Relaxed structures: Fm-3m Pt(100) on I41/amd ZrSiO4(110)

11 cells of Pt(100) on 3 of ZrSiO4(110), with [013] along [001]; the film is strained by +3.1% and −4.4% in the plane and +1.7% along its normal. The learned potential PET-MAD placed the film on the substrate, for up to three pairs of terminations. DFT then relaxed up to 6 Å on each side of the interface, with the rest of the substrate held and the rest of the film rigid, and the same atoms of each slab alone.

The interface (O96Pt66Si24Zr24), relaxed in r2SCAN+rVV10:
210
Lattice="3.233 5.0422 0 -13.4123 5.0422 0 0 0 43.2" pbc="T T F"
O -1.353 1.093 6.637
O -6.497 3.938 6.622
O -0.949 3.938 6.622
O -9.217 6.136 6.637
O -3.668 6.136 6.637
O -8.813 8.98 6.622
Si -1.158 2.52 7.425
Si -9.021 7.562 7.425
Si -3.473 7.562 7.425
Zr -10.641 5.04 7.668
Zr -5.092 5.04 7.668
Zr 0.456 5.04 7.668
O -2.511 2.237 8.367
O -5.364 2.816 8.382
O 0.185 2.816 8.382
O -10.375 7.279 8.367
O -4.826 7.279 8.367
O -7.679 7.858 8.382
O -9.194 4.628 9.077
O -3.645 4.628 9.077
O 1.903 4.628 9.077
O -12.091 5.46 9.068
O -6.543 5.46 9.068
O -0.994 5.46 9.068
Si -0.001 0.001 9.924
Zr -3.932 2.522 9.897
Zr 1.616 2.522 9.897
Si -7.865 5.043 9.924
Si -2.317 5.043 9.924
Zr -6.248 7.564 9.897
O -0.136 1.362 10.784
O -7.724 3.679 10.779
O -2.176 3.679 10.779
O -8 6.404 10.784
O -2.451 6.404 10.784
O -10.04 8.722 10.779
O -2.912 1.364 11.377
O -4.95 3.677 11.379
O 0.598 3.677 11.379
O -10.776 6.407 11.377
O -5.228 6.407 11.377
O -7.266 8.719 11.379
Zr -6.706 2.521 12.245
Zr -1.158 2.521 12.245
Si -10.638 5.042 12.245
Si -5.09 5.042 12.245
Si 0.459 5.042 12.245
Zr -9.022 7.563 12.245
O -11.942 4.604 13.106
O -6.394 4.604 13.106
O -0.846 4.604 13.106
O -9.334 5.481 13.106
O -3.785 5.481 13.106
O 1.763 5.481 13.106
O -5.236 2.083 13.719
O 0.312 2.083 13.719
O -2.628 2.959 13.719
O -7.552 7.125 13.719
O -10.492 8.002 13.719
O -4.943 8.002 13.719
Zr 0 0 14.58
Si -3.932 2.521 14.58
Si 1.616 2.521 14.58
Zr -7.864 5.042 14.58
Zr -2.316 5.042 14.58
Si -6.247 7.563 14.58
O -9.626 3.889 15.441
O -4.078 3.889 15.441
O 1.471 3.889 15.441
O -11.65 6.195 15.441
O -6.102 6.195 15.441
O -0.553 6.195 15.441
O -1.012 1.153 16.054
O -6.852 3.889 16.054
O -1.304 3.889 16.054
O -8.876 6.195 16.054
O -3.327 6.195 16.054
O -9.168 8.932 16.054
Si -6.706 2.521 16.915
Si -1.158 2.521 16.915
Zr -10.638 5.042 16.915
Zr -5.09 5.042 16.915
Zr 0.459 5.042 16.915
Si -9.022 7.563 16.915
O -2.462 2.083 17.777
O -5.402 2.959 17.777
O 0.147 2.959 17.777
O -10.326 7.125 17.777
O -4.777 7.125 17.777
O -7.717 8.002 17.777
O -9.168 4.604 18.39
O -3.62 4.604 18.39
O 1.929 4.604 18.39
O -12.108 5.481 18.39
O -6.56 5.481 18.39
O -1.011 5.481 18.39
Si 0 0 19.251
Zr -3.932 2.521 19.251
Zr 1.616 2.521 19.251
Si -7.864 5.042 19.251
Si -2.316 5.042 19.251
Zr -6.247 7.563 19.251
O -0.145 1.371 20.11
O -7.721 3.672 20.109
O -2.165 3.676 20.108
O -8.012 6.41 20.11
O -2.467 6.41 20.107
O -10.032 8.719 20.112
O -2.938 1.374 20.745
O -4.927 3.67 20.743
O 0.62 3.685 20.74
O -10.793 6.408 20.727
O -5.252 6.401 20.738
O -7.253 8.719 20.729
Zr -1.156 2.54 21.587
Si -10.639 5.043 21.584
Si -5.09 5.035 21.607
Si 0.458 5.051 21.609
Zr -3.478 7.548 21.584
Zr -9.023 7.565 21.575
O -11.94 4.596 22.446
O -6.408 4.573 22.44
O -9.331 5.495 22.435
O 1.777 5.517 22.442
O -0.835 4.587 22.473
O -3.796 5.502 22.467
O -5.277 2.063 23.075
O 0.294 2.102 23.084
O -2.607 2.988 23.071
O -7.604 7.161 23.087
O -10.452 7.966 23.082
O -4.931 7.99 23.08
Si -3.942 2.526 23.897
Zr -7.891 5.03 23.868
Zr -13.398 5.057 23.871
Si -11.789 7.568 23.944
Si -6.263 7.569 23.939
Zr -2.324 5.042 23.955
O -6.154 6.098 24.641
O -4.139 3.947 24.658
O -9.607 3.957 24.713
O 1.542 3.989 24.655
O -0.511 6.148 24.658
O -11.691 6.151 24.748
Pt -4.864 3.864 26.648
Pt -8.701 4.842 26.557
Pt -12.899 5.647 26.554
Pt -3.337 1.579 26.688
Pt -0.969 2.942 26.695
Pt 1.355 4.302 26.704
Pt -2.453 5.218 26.677
Pt -6.346 6.189 26.713
Pt -10.309 7.079 26.777
Pt -3.957 7.518 26.76
Pt -8.017 8.432 26.752
Pt -1.217 1.014 28.653
Pt -5.176 1.985 28.71
Pt 1.138 2.414 28.668
Pt -2.795 3.295 28.679
Pt -6.66 4.272 28.679
Pt -0.397 4.711 28.706
Pt -10.688 5.194 28.656
Pt -4.308 5.641 28.716
Pt -8.266 6.493 28.654
Pt -5.885 7.958 28.663
Pt -9.844 8.855 28.689
Pt -7.771 8.36 30.629
Pt -3.096 1.455 30.67
Pt -0.709 2.839 30.666
Pt -4.643 3.78 30.688
Pt 1.705 4.213 30.673
Pt -8.603 4.686 30.654
Pt -2.262 5.142 30.659
Pt -12.561 5.607 30.667
Pt -6.229 6.073 30.675
Pt -10.153 6.964 30.651
Pt -3.828 7.454 30.676
Pt -1.078 1.009 32.652
Pt -5.03 1.926 32.652
Pt 1.317 2.385 32.652
Pt -2.635 3.301 32.652
Pt -6.587 4.218 32.652
Pt -0.24 4.676 32.652
Pt -10.538 5.135 32.652
Pt -4.192 5.593 32.652
Pt -8.143 6.51 32.652
Pt -5.748 7.885 32.652
Pt -9.7 8.802 32.652
Pt -3.054 1.47 34.645
Pt -0.659 2.845 34.645
Pt -4.61 3.761 34.645
Pt 1.736 4.22 34.645
Pt -8.562 4.678 34.645
Pt -2.215 5.137 34.645
Pt -12.514 5.595 34.645
Pt -6.167 6.053 34.645
Pt -10.119 6.97 34.645
Pt -3.772 7.428 34.645
Pt -7.724 8.345 34.645
Pt -1.075 1.014 36.589
Pt -5.027 1.93 36.589
Pt 1.32 2.389 36.589
Pt -2.632 3.305 36.589
Pt -6.584 4.222 36.589
Pt -0.237 4.681 36.589
Pt -10.536 5.139 36.589
Pt -4.189 5.597 36.589
Pt -8.141 6.514 36.589
Pt -5.746 7.889 36.589
Pt -9.698 8.806 36.589

The strained slab of Fm-3m Pt(100) alone (Pt66), relaxed in r2SCAN+rVV10:
66
Lattice="3.233 5.0422 0 -13.4123 5.0422 0 0 0 23.04" pbc="T T F"
Pt -3.036 1.49 6.604
Pt -0.641 2.864 6.605
Pt -4.593 3.782 6.605
Pt 1.753 4.241 6.605
Pt -8.545 4.698 6.605
Pt -2.199 5.157 6.605
Pt -12.497 5.615 6.604
Pt -6.15 6.073 6.605
Pt -10.102 6.99 6.605
Pt -3.755 7.449 6.605
Pt -7.707 8.365 6.605
Pt -1.054 1.03 8.544
Pt -5.005 1.946 8.543
Pt 1.341 2.405 8.543
Pt -2.611 3.322 8.543
Pt -6.563 4.238 8.543
Pt -0.216 4.697 8.543
Pt -10.515 5.155 8.543
Pt -4.168 5.614 8.543
Pt -8.12 6.53 8.543
Pt -5.725 7.906 8.543
Pt -9.677 8.822 8.543
Pt -3.018 1.485 10.521
Pt -0.623 2.86 10.521
Pt -4.574 3.777 10.521
Pt 1.772 4.235 10.522
Pt -8.526 4.694 10.521
Pt -2.179 5.152 10.521
Pt -12.478 5.611 10.521
Pt -6.131 6.069 10.522
Pt -10.083 6.986 10.521
Pt -3.736 7.444 10.522
Pt -7.688 8.361 10.521
Pt -1.032 1.024 12.514
Pt -4.984 1.941 12.514
Pt 1.363 2.4 12.514
Pt -2.589 3.316 12.514
Pt -6.541 4.233 12.514
Pt -0.194 4.691 12.514
Pt -10.493 5.15 12.514
Pt -4.146 5.608 12.514
Pt -8.098 6.525 12.514
Pt -5.703 7.9 12.514
Pt -9.655 8.817 12.514
Pt -3.008 1.485 14.506
Pt -0.613 2.86 14.506
Pt -4.565 3.777 14.506
Pt 1.782 4.235 14.506
Pt -8.517 4.693 14.506
Pt -2.17 5.152 14.506
Pt -12.469 5.61 14.506
Pt -6.122 6.069 14.506
Pt -10.074 6.985 14.506
Pt -3.727 7.444 14.506
Pt -7.679 8.36 14.506
Pt -1.03 1.029 16.451
Pt -4.981 1.945 16.451
Pt 1.365 2.404 16.451
Pt -2.586 3.321 16.451
Pt -6.538 4.237 16.451
Pt -0.192 4.696 16.451
Pt -10.49 5.154 16.451
Pt -4.143 5.612 16.451
Pt -8.095 6.529 16.451
Pt -5.7 7.904 16.451
Pt -9.652 8.821 16.451
